Relaxed point defects in La2O2Te (I4/mmm)

Each is one defect in a periodic cell, named by the atoms that it adds and removes. Nearby atoms may have rearranged, and its site needn't be the most stable one. Unless it was free, the lattice is the bulk crystal's, which may come from another functional.

One interstitial Te atom (La24O24Te13, charge -2), relaxed in r2SCAN+rVV10:
61
Lattice="8.231 -8.231 0 10.2887 2.0577 -6.5296 10.2887 2.0577 6.5296" pbc="T T T"
La 16.449 -4.2 -4.509
La 12.262 -0.013 -4.505
La 8.246 0.017 -4.214
O 16.457 -2.194 -3.521
O 14.269 -0.015 -3.512
O 14.375 -4.165 -3.308
O 18.542 -4.155 -3.302
O 12.299 -2.087 -3.309
O 12.309 2.079 -3.307
O 12.323 -6.137 -3.145
O 16.491 -6.125 -3.138
O 10.325 -4.14 -3.139
O 10.337 0.027 -3.134
O 8.364 -2.046 -2.935
O 6.176 0.134 -2.929
La 14.391 -2.076 -2.23
La 18.544 -2.075 -2.226
La 14.388 2.075 -2.22
La 18.567 -6.126 -2.008
La 22.59 -2.104 -2.016
La 10.286 -6.173 -1.941
La 14.416 -6.091 -1.938
La 6.171 -2.056 -1.915
La 10.372 -2.048 -1.941
Te 16.465 -0.004 -1.373
Te 24.667 -4.293 0.042
Te 8.279 -4.162 0.037
Te 12.398 -4.064 0.042
Te 20.576 -4.118 0.04
Te 16.489 -3.941 0.041
Te 24.601 -0.102 0.042
Te 4.066 0.042 0.04
Te 12.51 0.033 0.041
Te 20.416 -0.035 0.043
Te 8.327 0.095 0.039
Te 20.518 4.066 0.042
Te 16.458 0.004 1.454
La 10.289 -6.178 2.022
La 14.42 -6.097 2.018
La 6.172 -2.062 1.995
La 10.369 -2.043 2.019
La 18.562 -6.128 2.097
La 22.586 -2.106 2.093
La 14.39 -2.075 2.309
La 18.534 -2.08 2.301
La 14.377 2.073 2.304
O 8.369 -2.052 3.021
O 6.171 0.137 3.024
O 12.325 -6.139 3.224
O 16.491 -6.126 3.226
O 10.33 -4.14 3.214
O 10.336 0.03 3.221
O 14.373 -4.165 3.386
O 18.54 -4.153 3.388
O 12.296 -2.089 3.39
O 12.304 2.078 3.396
O 16.463 -2.197 3.586
O 14.262 -0.007 3.59
La 8.245 0.016 4.306
La 16.443 -4.194 4.593
La 12.262 -0.017 4.594

One interstitial Te atom (La24O24Te13, charge -1, atomic moments summing to 0.6 μB), loosely relaxed in r2SCAN+rVV10:
61
Lattice="8.231 -8.231 0 10.2887 2.0577 -6.5296 10.2887 2.0577 6.5296" pbc="T T T"
Te 10.251 2.014 -6.483
La 16.451 -4.183 -4.498
La 12.279 -0.008 -4.492
La 8.263 0.037 -4.234
O 16.459 -2.161 -3.47
O 14.303 -0.01 -3.464
O 14.378 -4.162 -3.304
O 18.538 -4.157 -3.3
O 12.302 -2.085 -3.313
O 12.307 2.079 -3.306
O 12.325 -6.138 -3.143
O 16.491 -6.125 -3.138
O 10.324 -4.138 -3.145
O 10.335 0.027 -3.137
O 8.331 -2.05 -2.981
O 6.173 0.098 -2.976
La 14.37 -2.093 -2.207
La 18.563 -2.099 -2.205
La 14.365 2.096 -2.201
La 14.415 -6.108 -1.954
La 18.566 -6.127 -1.999
La 22.592 -2.106 -2.01
La 10.358 -2.049 -1.958
La 10.285 -6.171 -1.936
La 6.172 -2.061 -1.932
Te 16.458 -0.005 -1.291
Te 24.673 -4.28 0.043
Te 8.24 -4.124 0.037
Te 12.394 -4.091 0.041
Te 20.575 -4.112 0.044
Te 16.483 -3.955 0.039
Te 24.616 -0.079 0.043
Te 4.104 0.011 0.035
Te 12.501 0.029 0.038
Te 20.424 -0.026 0.044
Te 8.308 0.077 0.031
Te 16.462 0.003 1.372
La 10.286 -6.176 2.019
La 14.416 -6.113 2.034
La 6.17 -2.063 2.012
La 10.355 -2.047 2.034
La 18.563 -6.128 2.09
La 22.591 -2.108 2.088
La 14.369 -2.093 2.285
La 18.551 -2.097 2.283
La 14.359 2.094 2.285
O 8.334 -2.054 3.069
O 6.17 0.102 3.067
O 12.324 -6.141 3.223
O 16.491 -6.126 3.224
O 10.329 -4.138 3.218
O 10.336 0.03 3.22
O 14.375 -4.163 3.385
O 18.538 -4.15 3.385
O 12.299 -2.088 3.394
O 12.305 2.079 3.396
O 16.46 -2.166 3.545
O 14.297 -0.006 3.544
La 8.263 0.037 4.322
La 16.448 -4.182 4.582
La 12.278 -0.012 4.58

One Te vacancy (La48O48Te23, charge +2), relaxed in r2SCAN+rVV10:
119
Lattice="12.3465 8.231 0 12.3465 -8.231 0 0 8.231 -13.0593" pbc="T T T"
La 6.17 6.163 -10.975
La 10.272 6.176 -10.975
La 14.422 6.177 -10.975
La 18.522 6.164 -10.975
La 6.17 10.296 -10.973
La 10.271 10.284 -10.974
La 14.422 10.283 -10.973
La 18.524 10.296 -10.973
La 10.244 2.106 -10.921
La 14.45 2.107 -10.922
La 2.103 6.122 -10.923
La 22.59 6.122 -10.923
O 10.302 -0.002 -9.819
O 14.392 -0.001 -9.819
O 8.222 2.069 -9.758
O 12.347 2.053 -9.815
O 16.472 2.07 -9.758
O 6.174 4.114 -9.779
O 10.278 4.138 -9.76
O 14.417 4.138 -9.761
O 18.52 4.114 -9.78
O 4.125 6.158 -9.759
O 8.222 6.176 -9.79
O 12.347 6.169 -9.812
O 16.472 6.175 -9.789
O 20.567 6.158 -9.759
O 6.157 8.229 -9.798
O 10.281 8.23 -9.798
O 14.413 8.23 -9.797
O 18.537 8.229 -9.798
O 8.221 10.284 -9.788
O 12.346 10.292 -9.811
O 16.472 10.284 -9.787
O 10.277 12.323 -9.76
O 14.417 12.323 -9.76
O 12.346 14.408 -9.819
La 8.233 -0.003 -8.583
La 12.347 -0.002 -8.591
La 16.461 -0.002 -8.582
La 4.133 4.095 -8.563
La 8.215 4.134 -8.564
La 12.347 4.127 -8.582
La 16.479 4.134 -8.564
La 20.559 4.094 -8.563
La 8.22 8.229 -8.596
La 12.347 8.23 -8.607
La 16.473 8.228 -8.595
La 12.346 12.336 -8.583
Te 10.291 -2.052 -6.534
Te 14.404 -2.053 -6.534
Te 6.175 2.048 -6.53
Te 18.52 2.048 -6.531
Te 10.29 2.052 -6.533
Te 14.403 2.052 -6.534
Te 6.175 6.181 -6.53
Te 10.291 6.179 -6.526
Te 14.404 6.178 -6.525
Te 18.52 6.182 -6.531
Te 10.29 10.283 -6.525
Te 14.403 10.282 -6.527
La 12.347 -4.105 -4.477
La 8.221 0.002 -4.465
La 12.348 0.001 -4.453
La 16.474 0.002 -4.465
La 4.134 4.135 -4.497
La 8.215 4.096 -4.496
La 12.347 4.103 -4.478
La 16.479 4.097 -4.498
La 20.561 4.136 -4.498
La 8.233 8.233 -4.478
La 12.347 8.231 -4.469
La 16.461 8.233 -4.478
O 10.277 -4.092 -3.3
O 14.418 -4.092 -3.3
O 8.222 -2.053 -3.274
O 16.473 -2.054 -3.273
O 6.157 0.001 -3.263
O 10.281 0.001 -3.263
O 14.414 0.001 -3.262
O 18.537 0.002 -3.263
O 4.127 2.072 -3.302
O 8.222 2.055 -3.271
O 16.472 2.056 -3.272
O 20.569 2.073 -3.303
O 6.174 4.116 -3.281
O 10.277 4.093 -3.299
O 14.417 4.093 -3.301
O 18.52 4.117 -3.283
O 8.222 6.161 -3.303
O 16.472 6.16 -3.304
O 12.347 -6.178 -3.242
O 12.348 -2.061 -3.248
O 12.347 2.061 -3.247
O 12.347 6.176 -3.246
O 10.302 8.232 -3.242
O 14.392 8.232 -3.241
La 6.17 -2.065 -2.089
La 10.271 -2.052 -2.087
La 14.424 -2.053 -2.086
La 18.524 -2.065 -2.088
La 2.104 2.108 -2.138
La 6.172 2.067 -2.085
La 10.272 2.054 -2.085
La 14.422 2.054 -2.085
La 18.523 2.069 -2.087
La 22.591 2.108 -2.138
La 10.244 6.125 -2.139
La 14.45 6.123 -2.139
Te 12.349 -4.368 0
Te 8.226 -4.109 -0.002
Te 16.467 -4.11 0
Te 3.845 0.001 0.001
Te 8.152 -0.001 0
Te 12.348 0 0
Te 16.542 0.002 -0.001
Te 20.849 0.001 0
Te 8.227 4.109 -0.001
Te 16.469 4.108 -0.001
Te 12.347 4.368 0
